Relaxed structures: Nb7Mo

One point defect at a time was put into Nb7Mo: Nb vacancy (site 2 of 4); Mo-on-Nb antisite (site 2 of 4); Nb vacancy (site 3 of 4). The perfect cell has 32 atoms. Its lattice was held, and the atoms relaxed.

A neutral Nb vacancy (site 2 of 4) in Nb7Mo (P4/mmm), 32-atom cell, relaxed in r2SCAN:
{"group": "I4mm", "cell": {"a": 6.545, "c": 26.373}, "sites": [["Mo", "2a", 0, 0, 0.25], ["Mo", "2a", 0, 0, 0.7502], ["Mo", "4b", 0, 0.5, 0.2486], ["Nb", "2a", 0, 0, 0.3748], ["Nb", "2a", 0, 0, 0.4994], ["Nb", "2a", 0, 0, 0.6254], ["Nb", "2a", 0, 0, 0.8737], ["Nb", "2a", 0, 0, 0.9986], ["Nb", "4b", 0, 0.5, 0.0017], ["Nb", "4b", 0, 0.5, 0.126], ["Nb", "4b", 0, 0.5, 0.3743], ["Nb", "8c", 0.2482, 0.2482, 0.1892], ["Nb", "8c", 0.2487, 0.2487, 0.0649], ["Nb", "8c", 0.2495, 0.2495, 0.4374], ["Nb", "8c", 0.2496, 0.2496, 0.8087]]}

A neutral Nb vacancy (site 2 of 4) in Nb7Mo (P4/mmm), 32-atom cell, relaxed in PBEsol:
{"group": "I4mm", "cell": {"a": 6.488, "c": 26.113}, "sites": [["Mo", "2a", 0, 0, 0.25], ["Mo", "2a", 0, 0, 0.7501], ["Mo", "4b", 0, 0.5, 0.2487], ["Nb", "2a", 0, 0, 0.3746], ["Nb", "2a", 0, 0, 0.4994], ["Nb", "2a", 0, 0, 0.6254], ["Nb", "2a", 0, 0, 0.8739], ["Nb", "2a", 0, 0, 0.999], ["Nb", "4b", 0, 0.5, 0.0016], ["Nb", "4b", 0, 0.5, 0.126], ["Nb", "4b", 0, 0.5, 0.3743], ["Nb", "8c", 0.2481, 0.2481, 0.1889], ["Nb", "8c", 0.2488, 0.2488, 0.0648], ["Nb", "8c", 0.2496, 0.2496, 0.4375], ["Nb", "8c", 0.2496, 0.2496, 0.8091]]}

A neutral Mo-on-Nb antisite (site 2 of 4) in Nb7Mo (P4/mmm), 32-atom cell, relaxed in r2SCAN:
{"group": "I4mm", "cell": {"a": 6.545, "c": 26.373}, "sites": [["Mo", "2a", 0, 0, 0.1256], ["Mo", "2a", 0, 0, 0.2497], ["Mo", "2a", 0, 0, 0.7499], ["Mo", "4b", 0, 0.5, 0.2496], ["Nb", "2a", 0, 0, 0.3744], ["Nb", "2a", 0, 0, 0.5005], ["Nb", "2a", 0, 0, 0.626], ["Nb", "2a", 0, 0, 0.8741], ["Nb", "2a", 0, 0, 0.9996], ["Nb", "4b", 0, 0.5, 0.0004], ["Nb", "4b", 0, 0.5, 0.1257], ["Nb", "4b", 0, 0.5, 0.3743], ["Nb", "8c", 0.247, 0.247, 0.0645], ["Nb", "8c", 0.2478, 0.2478, 0.1895], ["Nb", "8c", 0.2497, 0.2497, 0.8092], ["Nb", "8c", 0.2497, 0.2497, 0.4369]]}

A neutral Mo-on-Nb antisite (site 2 of 4) in Nb7Mo (P4/mmm), 32-atom cell, relaxed in PBEsol:
{"group": "I4mm", "cell": {"a": 6.488, "c": 26.113}, "sites": [["Mo", "2a", 0, 0, 0.1256], ["Mo", "2a", 0, 0, 0.2497], ["Mo", "2a", 0, 0, 0.7499], ["Mo", "4b", 0, 0.5, 0.2497], ["Nb", "2a", 0, 0, 0.3744], ["Nb", "2a", 0, 0, 0.5004], ["Nb", "2a", 0, 0, 0.6259], ["Nb", "2a", 0, 0, 0.8742], ["Nb", "2a", 0, 0, 0.9998], ["Nb", "4b", 0, 0.5, 0.0003], ["Nb", "4b", 0, 0.5, 0.1257], ["Nb", "4b", 0, 0.5, 0.3743], ["Nb", "8c", 0.2474, 0.2474, 0.0643], ["Nb", "8c", 0.248, 0.248, 0.1893], ["Nb", "8c", 0.2497, 0.2497, 0.4369], ["Nb", "8c", 0.2498, 0.2498, 0.8096]]}

A neutral Nb vacancy (site 3 of 4) in Nb7Mo (P4/mmm), 32-atom cell, relaxed in r2SCAN:
{"group": "I4mm", "cell": {"a": 6.545, "c": 26.373}, "sites": [["Mo", "8c", 0.2496, 0.2496, 0.9994], ["Nb", "2a", 0, 0, 0.0592], ["Nb", "2a", 0, 0, 0.1855], ["Nb", "2a", 0, 0, 0.4416], ["Nb", "2a", 0, 0, 0.5602], ["Nb", "2a", 0, 0, 0.6859], ["Nb", "2a", 0, 0, 0.8139], ["Nb", "2a", 0, 0, 0.9408], ["Nb", "4b", 0, 0.5, 0.0597], ["Nb", "4b", 0, 0.5, 0.1882], ["Nb", "4b", 0, 0.5, 0.313], ["Nb", "4b", 0, 0.5, 0.4392], ["Nb", "8c", 0.2474, 0.2474, 0.374], ["Nb", "8c", 0.249, 0.249, 0.2514], ["Nb", "8c", 0.2495, 0.2495, 0.6251]]}

A neutral Nb vacancy (site 3 of 4) in Nb7Mo (P4/mmm), 32-atom cell, relaxed in PBEsol:
{"group": "I4mm", "cell": {"a": 6.488, "c": 26.113}, "sites": [["Mo", "8c", 0.2497, 0.2497, 0.9993], ["Nb", "2a", 0, 0, 0.0598], ["Nb", "2a", 0, 0, 0.1859], ["Nb", "2a", 0, 0, 0.4409], ["Nb", "2a", 0, 0, 0.5602], ["Nb", "2a", 0, 0, 0.686], ["Nb", "2a", 0, 0, 0.8137], ["Nb", "2a", 0, 0, 0.9405], ["Nb", "4b", 0, 0.5, 0.06], ["Nb", "4b", 0, 0.5, 0.1881], ["Nb", "4b", 0, 0.5, 0.3131], ["Nb", "4b", 0, 0.5, 0.439], ["Nb", "8c", 0.2477, 0.2477, 0.3741], ["Nb", "8c", 0.2488, 0.2488, 0.2514], ["Nb", "8c", 0.2496, 0.2496, 0.6251]]}
